Relaxed structures: Fr2TeCl6

Biaxial strain was applied to Fr2TeCl6 in the (110) plane. Positive strain is tensile. Indices refer to the conventional cell of the ordered crystal (Fm-3m). The atoms and the rest of the lattice relaxed, so that the only stress is the imposed one.

Fr2TeCl6 (Fm-3m), relaxed in PBEsol (VASP):
{"group": "Fm-3m", "cell": {"a": 10.547}, "sites": [["Cl", "24e", 0, 0, 0.2415], ["Fr", "8c", 0.25, 0.25, 0.25], ["Te", "4a", 0, 0, 0]]}

Fr2TeCl6 (Fm-3m), relaxed in r2SCAN (VASP):
{"group": "Fm-3m", "cell": {"a": 10.682}, "sites": [["Cl", "24e", 0, 0, 0.2394], ["Fr", "8c", 0.25, 0.25, 0.25], ["Te", "4a", 0, 0, 0]]}

Fr2TeCl6 (Fm-3m), relaxed in LAK (VASP):
{"group": "Fm-3m", "cell": {"a": 10.601}, "sites": [["Cl", "24e", 0, 0, 0.2432], ["Fr", "8c", 0.25, 0.25, 0.25], ["Te", "4a", 0, 0, 0]]}

Fr2TeCl6 (Fm-3m), +0.8% biaxial strain in the (110) plane, relaxed in HSE06 (VASP):
{"group": "Immm", "cell": {"a": 7.645, "b": 7.75, "c": 10.959}, "sites": [["Cl", "4i", 0, 0, 0.2319], ["Cl", "8n", 0.2349, 0.2319, 0], ["Fr", "4j", 0, 0.5, 0.2481], ["Te", "2a", 0, 0, 0]]}

Fr2TeCl6 (Fm-3m), +0.8% biaxial strain in the (110) plane, relaxed in PBEsol (VASP):
{"group": "Immm", "cell": {"a": 7.422, "b": 7.517, "c": 10.631}, "sites": [["Cl", "4i", 0, 0, 0.2397], ["Cl", "8n", 0.2424, 0.2398, 0], ["Fr", "4j", 0, 0.5, 0.2491], ["Te", "2a", 0, 0, 0]]}

Fr2TeCl6 (Fm-3m), +0.8% biaxial strain in the (110) plane, relaxed in r2SCAN (VASP):
{"group": "Immm", "cell": {"a": 7.516, "b": 7.615, "c": 10.769}, "sites": [["Cl", "4i", 0, 0, 0.2376], ["Cl", "8n", 0.2403, 0.2378, 0], ["Fr", "4j", 0, 0.5, 0.2488], ["Te", "2a", 0, 0, 0]]}

Fr2TeCl6 (Fm-3m), +1.6% biaxial strain in the (110) plane, relaxed in HSE06 (VASP):
{"group": "Immm", "cell": {"a": 7.606, "b": 7.811, "c": 11.046}, "sites": [["Cl", "4i", 0, 0, 0.2303], ["Cl", "8n", 0.2356, 0.2305, 0], ["Fr", "4j", 0, 0.5, 0.2463], ["Te", "2a", 0, 0, 0]]}

Fr2TeCl6 (Fm-3m), +1.6% biaxial strain in the (110) plane, relaxed in PBEsol (VASP):
{"group": "Immm", "cell": {"a": 7.389, "b": 7.577, "c": 10.715}, "sites": [["Cl", "4i", 0, 0, 0.2379], ["Cl", "8n", 0.2432, 0.2381, 0], ["Fr", "4j", 0, 0.5, 0.2482], ["Te", "2a", 0, 0, 0]]}

Fr2TeCl6 (Fm-3m), +1.6% biaxial strain in the (110) plane, relaxed in r2SCAN (VASP):
{"group": "Immm", "cell": {"a": 7.481, "b": 7.675, "c": 10.855}, "sites": [["Cl", "4i", 0, 0, 0.2359], ["Cl", "8n", 0.2412, 0.2361, 0], ["Fr", "4j", 0, 0.5, 0.2475], ["Te", "2a", 0, 0, 0]]}

Fr2TeCl6 (Fm-3m), +2.4% biaxial strain in the (110) plane, relaxed in HSE06 (VASP):
{"group": "Immm", "cell": {"a": 7.587, "b": 7.873, "c": 11.133}, "sites": [["Cl", "4i", 0, 0, 0.2286], ["Cl", "8n", 0.236, 0.2289, 0], ["Fr", "4j", 0, 0.5, 0.247], ["Te", "2a", 0, 0, 0]]}

Fr2TeCl6 (Fm-3m), +2.4% biaxial strain in the (110) plane, relaxed in PBEsol (VASP):
{"group": "Immm", "cell": {"a": 7.362, "b": 7.637, "c": 10.8}, "sites": [["Cl", "4i", 0, 0, 0.2363], ["Cl", "8n", 0.2438, 0.2366, 0], ["Fr", "4j", 0, 0.5, 0.2475], ["Te", "2a", 0, 0, 0]]}

Fr2TeCl6 (Fm-3m), +2.4% biaxial strain in the (110) plane, relaxed in r2SCAN (VASP):
{"group": "Immm", "cell": {"a": 7.461, "b": 7.736, "c": 10.94}, "sites": [["Cl", "4i", 0, 0, 0.2342], ["Cl", "8n", 0.2418, 0.2344, 0], ["Fr", "4j", 0, 0.5, 0.2472], ["Te", "2a", 0, 0, 0]]}

Fr2TeCl6 (Fm-3m), +2.4% biaxial strain in the (110) plane, relaxed in LAK (VASP):
{"group": "Immm", "cell": {"a": 7.379, "b": 7.677, "c": 10.857}, "sites": [["Cl", "4i", 0, 0, 0.238], ["Cl", "8n", 0.2459, 0.2385, 0], ["Fr", "4j", 0, 0.5, 0.2461], ["Te", "2a", 0, 0, 0]]}

Fr2TeCl6 (Fm-3m), +2.4% biaxial strain in the (110) plane, other dimensions held, relaxed in HSE06 (VASP):
{"group": "Immm", "cell": {"a": 7.688, "b": 7.873, "c": 11.133}, "sites": [["Cl", "4i", 0, 0, 0.2286], ["Cl", "8n", 0.2333, 0.2288, 0], ["Fr", "4j", 0, 0.5, 0.2482], ["Te", "2a", 0, 0, 0]]}

Fr2TeCl6 (Fm-3m), +2.4% biaxial strain in the (110) plane, other dimensions held, relaxed in PBEsol (VASP):
{"group": "Immm", "cell": {"a": 7.458, "b": 7.637, "c": 10.8}, "sites": [["Cl", "4i", 0, 0, 0.2362], ["Cl", "8n", 0.2412, 0.2364, 0], ["Fr", "4j", 0, 0.5, 0.2484], ["Te", "2a", 0, 0, 0]]}

Fr2TeCl6 (Fm-3m), +2.4% biaxial strain in the (110) plane, other dimensions held, relaxed in r2SCAN (VASP):
{"group": "Immm", "cell": {"a": 7.555, "b": 7.736, "c": 10.94}, "sites": [["Cl", "4i", 0, 0, 0.2342], ["Cl", "8n", 0.2392, 0.2342, 0], ["Fr", "4j", 0, 0.5, 0.2482], ["Te", "2a", 0, 0, 0]]}
